Relaxed structures: V3Al2C

The amount of B in V3Al2C was varied, by putting it in place of one C atom in cells of 48 and 24 atoms. In each cell the atoms and the lattice relaxed.

V3Al2C (P4132), relaxed in HSE06:
{"group": "P4_132", "cell": {"a": 6.6}, "sites": [["Al", "8c", 0.068, 0.068, 0.068], ["C", "4a", 0.125, 0.625, 0.875], ["V", "12d", 0.0428, 0.875, 0.7072]]}

B substituting for C in V3Al2C (P4132), 12.5% B, relaxed in r2SCAN:
{"group": "R32", "cell": {"a": 9.408, "c": 23.033}, "sites": [["Al", "6c", 0, 0, 0.1532], ["Al", "6c", 0, 0, 0.3472], ["Al", "18f", 0.043, 0.4547, 0.3013], ["Al", "18f", 0.0454, 0.4542, 0.8012], ["B", "3a", 0, 0, 0], ["C", "3b", 0, 0, 0.5], ["C", "18f", 0.0027, 0.7529, 0.2499], ["V", "9d", 0, 0.5803, 0], ["V", "9e", 0, 0.5824, 0.5], ["V", "18f", 0.0009, 0.1684, 0.7498], ["V", "18f", 0.056, 0.8621, 0.4441], ["V", "18f", 0.056, 0.8566, 0.9422]]}

B substituting for C in V3Al2C (P4132), 12.5% B, relaxed in PBEsol:
{"group": "R32", "cell": {"a": 9.365, "c": 22.923}, "sites": [["Al", "6c", 0, 0, 0.1537], ["Al", "6c", 0, 0, 0.3467], ["Al", "18f", 0.0424, 0.4553, 0.3015], ["Al", "18f", 0.0447, 0.4548, 0.8013], ["B", "3a", 0, 0, 0], ["C", "3b", 0, 0, 0.5], ["C", "18f", 0.003, 0.7532, 0.2498], ["V", "9d", 0, 0.5802, 0], ["V", "9e", 0, 0.5823, 0.5], ["V", "18f", 0.0011, 0.1687, 0.7498], ["V", "18f", 0.056, 0.8622, 0.444], ["V", "18f", 0.0561, 0.8566, 0.9421]]}

B substituting for C in V3Al2C (P4132), 12.5% B, relaxed in HSE06:
{"group": "R32", "cell": {"a": 9.355, "c": 22.891}, "sites": [["Al", "6c", 0, 0, 0.1533], ["Al", "6c", 0, 0, 0.3471], ["Al", "18f", 0.0428, 0.4549, 0.3014], ["Al", "18f", 0.0452, 0.4543, 0.8012], ["B", "3a", 0, 0, 0], ["C", "3b", 0, 0, 0.5], ["C", "18f", 0.0028, 0.753, 0.2499], ["V", "9d", 0, 0.5804, 0], ["V", "9e", 0, 0.5828, 0.5], ["V", "18f", 0.001, 0.1682, 0.7499], ["V", "18f", 0.056, 0.8558, 0.9423], ["V", "18f", 0.056, 0.8622, 0.4441]]}

B substituting for C in V3Al2C (P4132), 25% B, relaxed in r2SCAN:
{"group": "R32", "cell": {"a": 9.428, "c": 11.533}, "sites": [["Al", "6c", 0, 0, 0.3053], ["Al", "18f", 0.0429, 0.5885, 0.3973], ["B", "3a", 0, 0, 0], ["C", "9e", 0, 0.247, 0.5], ["V", "9d", 0, 0.4194, 0], ["V", "9e", 0, 0.8321, 0.5], ["V", "18f", 0.0562, 0.1994, 0.1152]]}

B substituting for C in V3Al2C (P4132), 25% B, relaxed in PBEsol:
{"group": "R32", "cell": {"a": 9.386, "c": 11.476}, "sites": [["Al", "6c", 0, 0, 0.3063], ["Al", "18f", 0.0423, 0.5873, 0.397], ["B", "3a", 0, 0, 0], ["C", "9e", 0, 0.2467, 0.5], ["V", "9d", 0, 0.4194, 0], ["V", "9e", 0, 0.832, 0.5], ["V", "18f", 0.0562, 0.1995, 0.1155]]}

B substituting for C in V3Al2C (P4132), 25% B, relaxed in HSE06:
{"group": "R32", "cell": {"a": 9.378, "c": 11.458}, "sites": [["Al", "6c", 0, 0, 0.3054], ["Al", "18f", 0.0427, 0.5881, 0.3973], ["B", "3a", 0, 0, 0], ["C", "9e", 0, 0.2469, 0.5], ["V", "9d", 0, 0.419, 0], ["V", "9e", 0, 0.8323, 0.5], ["V", "18f", 0.0564, 0.2003, 0.1151]]}
